Relaxed structures: RbBrF

Superlattices of RbBrF and KBrF were built with (110) interfaces. Each has n planes of Rb and then n of K, and n was varied. Indices refer to the conventional cell of the ordered crystal (I4/mmm). Each stands free: its atoms and lattice relaxed, so the two kinds of layer share one in-plane lattice. The two pure crystals are given unstrained, in the same structure.

KRbBr2F2 (Cmmm), 1 + 1 superlattice, relaxed in PBEsol (Quantum ESPRESSO):
{"group": "Cmmm", "cell": {"a": 5.576, "b": 19.225, "c": 5.573}, "sites": [["Br", "4i", 0, 0.4381, 0], ["Br", "4j", 0, 0.0619, 0.5], ["F", "4i", 0, 0.3107, 0], ["F", "4j", 0, 0.1876, 0.5], ["K", "4i", 0, 0.1755, 0], ["Rb", "4j", 0, 0.3291, 0.5]]}

KRbBr2F2 (Cmmm), 1 + 1 superlattice, relaxed in r2SCAN (VASP):
{"group": "Cmmm", "cell": {"a": 5.586, "b": 19.504, "c": 5.582}, "sites": [["Br", "4i", 0, 0.4392, 0], ["Br", "4j", 0, 0.0609, 0.5], ["F", "4i", 0, 0.3105, 0], ["F", "4j", 0, 0.1874, 0.5], ["K", "4i", 0, 0.1765, 0], ["Rb", "4j", 0, 0.3279, 0.5]]}

KRbBr2F2 (Cmme), 2 + 2 superlattice, relaxed in PBEsol (Quantum ESPRESSO):
{"group": "Cmme", "cell": {"a": 5.585, "b": 19.227, "c": 11.103}, "sites": [["Br", "8m", 0, 0.1881, 0.1198], ["Br", "8m", 0, 0.1881, 0.6307], ["F", "8m", 0, 0.0611, 0.1181], ["F", "8m", 0, 0.0621, 0.6332], ["K", "8m", 0, 0.0742, 0.8779], ["Rb", "8m", 0, 0.0795, 0.3725]]}

KRbBr2F2 (Cmme), 2 + 2 superlattice, relaxed in r2SCAN (VASP):
{"group": "Cmme", "cell": {"a": 5.594, "b": 19.504, "c": 11.123}, "sites": [["Br", "8m", 0, 0.1891, 0.1198], ["Br", "8m", 0, 0.1892, 0.6308], ["F", "8m", 0, 0.061, 0.118], ["F", "8m", 0, 0.0622, 0.6334], ["K", "8m", 0, 0.0732, 0.8779], ["Rb", "8m", 0, 0.0782, 0.3728]]}

KBrF (I4/mmm), relaxed in HSE06 (VASP):
{"group": "I4/mmm", "cell": {"a": 3.883, "c": 19.606}, "sites": [["Br", "4e", 0, 0, 0.4406], ["F", "4e", 0, 0, 0.3118], ["K", "4e", 0, 0, 0.1778]]}

KBrF (I4/mmm), relaxed in PBEsol (Quantum ESPRESSO):
{"group": "I4/mmm", "cell": {"a": 3.836, "c": 19.103}, "sites": [["Br", "4e", 0, 0, 0.4378], ["F", "4e", 0, 0, 0.3104], ["K", "4e", 0, 0, 0.1748]]}
